Relaxed surfaces of TaP4Ge2 (R3m)

Miller indices refer to the conventional cell with roughly a = 3.6 Å, c = 38.1 Å. A slab's termination, or an adsorbate's site, needn't be the most stable one. Unless it was free, the lattice is the bulk crystal's, which may come from another functional.

A (0001) slab (2 Ge, 4 P and 1 Ta atoms), relaxed in r2SCAN+D4:
7
Lattice="3.5836 0 0 -1.7918 3.1035 0 0 0 24.5016" pbc="T T F"
P 0 0 7.451
Ge 1.792 1.035 8.5
P 1.792 1.035 10.827
Ta 0 0 12.251
P 1.792 1.035 13.675
Ge 1.792 1.035 16.003
P 0 0 17.051
